Relaxed surfaces of Y4N3S (R-3m)

Miller indices refer to the conventional cell with roughly a = 3.5 Å, c = 35.8 Å. A slab's termination, or an adsorbate's site, needn't be the most stable one. Unless it was free, the lattice is the bulk crystal's, which may come from another functional.

A (01-18) slab (15 N, 5 S and 20 Y atoms), relaxed in r2SCAN+rVV10:
40
Lattice="3.5315 0 0 0 14.4101 0 0 0 25.8237" pbc="T T F"
S 1.766 5.823 7.506
Y 0 3.61 7.702
N 1.766 2.098 7.901
Y 0 0.181 8.023
Y 0 7.977 8.026
N 1.766 9.499 8.079
Y 0 11.276 8.122
N 1.766 12.974 8.074
N 0 0.319 10.35
Y 1.766 1.931 10.265
S 0 4.058 10.288
N 0 7.728 10.346
N 0 11.23 10.435
Y 1.766 6.152 10.475
Y 1.766 9.54 10.497
Y 1.766 12.945 10.469
Y 0 0.192 12.809
S 1.766 2.294 12.912
N 1.766 6.009 12.876
Y 0 7.785 12.916
N 1.766 9.499 12.912
Y 0 11.212 12.907
N 1.766 12.988 12.948
Y 0 4.396 13.015
Y 1.766 9.457 15.327
Y 1.766 12.846 15.349
Y 1.766 6.052 15.355
N 0 7.767 15.389
S 0 0.529 15.535
N 0 4.268 15.474
N 0 11.269 15.478
Y 1.766 2.656 15.559
N 1.766 6.023 17.75
Y 0 7.721 17.701
N 1.766 9.498 17.745
Y 0 4.406 17.801
Y 0 11.02 17.798
N 1.766 2.489 17.923
Y 0 0.977 18.121
S 1.766 13.174 18.317

A (0 1 -1 11) slab (30 N, 10 S and 40 Y atoms), relaxed in r2SCAN+rVV10:
80
Lattice="7.063 0 0 1.7657 16.3367 0 0 0 26.4202" pbc="T T F"
S 7.063 0.5 7.32
Y 1.71 2.329 8.169
Y 5.353 2.329 8.168
N 3.532 3.787 8.443
N 7.063 3.789 8.527
Y 1.772 5.505 8.828
Y 5.291 5.505 8.828
N 3.531 7.139 9.068
N 7.063 7.138 9.059
Y 1.767 8.74 9.255
Y 5.296 8.739 9.258
N 3.531 10.574 9.384
N 7.063 10.575 9.394
Y 1.767 12.113 9.394
Y 5.296 12.103 9.392
S 3.551 14.267 9.531
S 7.044 14.268 9.527
Y 1.766 16.326 10.1
Y 5.298 16.311 10.251
N 1.767 1.591 10.385
N 5.296 1.59 10.384
Y 3.531 3.362 10.843
Y 7.063 3.379 10.879
N 1.77 5.042 11.105
N 5.293 5.042 11.105
Y 3.532 6.727 11.419
Y 7.063 6.732 11.418
N 1.762 8.485 11.598
N 5.301 8.484 11.598
Y 3.528 10.09 11.729
Y 7.066 10.087 11.721
S 1.765 12.161 12.005
S 5.298 12.16 12.007
Y 3.517 14.211 12.393
Y 7.078 14.21 12.393
N 1.766 15.8 12.522
N 5.297 15.816 12.514
Y 1.753 1.226 12.894
Y 5.31 1.226 12.894
N 3.532 2.921 13.197
N 7.063 2.919 13.223
Y 1.778 4.614 13.527
Y 5.284 4.614 13.527
N 3.531 6.377 13.898
N 7.063 6.361 13.906
Y 1.781 7.965 14.027
Y 5.282 7.967 14.027
S 3.532 10.016 14.415
S 7.062 10.016 14.413
Y 1.769 12.087 14.691
Y 5.294 12.09 14.699
N 3.535 13.692 14.822
N 7.059 13.693 14.822
Y 1.766 15.45 15.001
Y 5.297 15.445 15.002
N 1.761 0.798 15.315
N 5.301 0.798 15.315
Y 3.531 2.461 15.541
Y 7.063 2.478 15.577
N 1.764 4.249 16.035
N 5.299 4.25 16.036
Y 7.062 5.865 16.169
Y 3.531 5.851 16.32
S 1.747 7.91 16.889
S 5.317 7.909 16.893
Y 3.53 10.064 17.027
Y 7.064 10.074 17.028
N 1.766 11.602 17.036
N 5.297 11.602 17.027
Y 3.53 13.436 17.165
Y 7.065 13.438 17.163
N 1.766 15.038 17.352
N 5.297 15.038 17.361
Y 1.76 0.335 17.592
Y 5.303 0.335 17.592
N 3.532 2.051 17.893
N 7.063 2.053 17.977
Y 1.822 3.512 18.252
Y 5.241 3.511 18.252
S 3.531 5.34 19.1

A (01-15) slab (24 N, 8 S and 32 Y atoms), relaxed in r2SCAN+rVV10:
64
Lattice="7.063 0 0 1.7657 12.9274 0 0 0 26.5423" pbc="T T F"
S 1.766 12.634 7.214
Y 3.478 10.683 7.867
Y 7.116 10.683 7.866
N 5.297 9.244 8.416
N 1.765 9.277 8.428
Y 3.54 7.476 8.907
Y 7.055 7.478 8.908
N 1.765 5.903 9.27
N 5.297 5.903 9.273
Y 3.529 4.26 9.599
Y 7.066 4.266 9.594
Y 7.063 0.995 9.843
N 1.763 2.522 9.892
N 5.298 2.519 9.891
Y 3.531 1.031 10.104
S 3.538 11.771 10.29
S 7.056 11.771 10.29
Y 5.297 9.652 10.725
Y 1.766 9.663 10.759
N 3.532 8.084 11.174
N 7.062 8.085 11.175
Y 5.297 6.346 11.594
Y 1.766 6.351 11.599
N 3.532 4.657 11.888
N 7.063 4.652 11.886
Y 1.75 2.986 12.235
Y 5.314 2.98 12.23
N 3.532 1.214 12.492
N 7.063 1.2 12.523
Y 3.519 12.609 12.922
Y 7.076 12.608 12.922
S 5.297 10.518 13.25
S 1.766 10.513 13.293
Y 3.544 8.423 13.621
Y 7.05 8.424 13.62
N 5.297 6.904 14.019
N 1.765 6.89 14.05
Y 3.548 5.118 14.307
Y 7.046 5.124 14.312
N 1.765 3.447 14.654
N 5.297 3.452 14.656
Y 3.531 1.753 14.944
Y 7.064 1.757 14.948
N 1.765 0.019 15.368
N 5.298 0.019 15.368
Y 1.766 11.379 15.817
Y 5.297 11.368 15.783
S 3.525 9.26 16.252
S 7.07 9.26 16.252
Y 1.766 7.072 16.438
N 3.534 5.582 16.651
N 7.062 5.585 16.652
Y 5.297 7.109 16.7
Y 1.768 3.844 16.943
Y 5.294 3.838 16.949
N 3.532 2.2 17.273
N 7.063 2.201 17.269
Y 1.758 0.628 17.636
Y 5.305 0.626 17.635
N 1.766 11.788 18.126
N 5.298 11.754 18.114
Y 3.584 10.348 18.676
Y 7.01 10.348 18.676
S 5.297 8.397 19.328
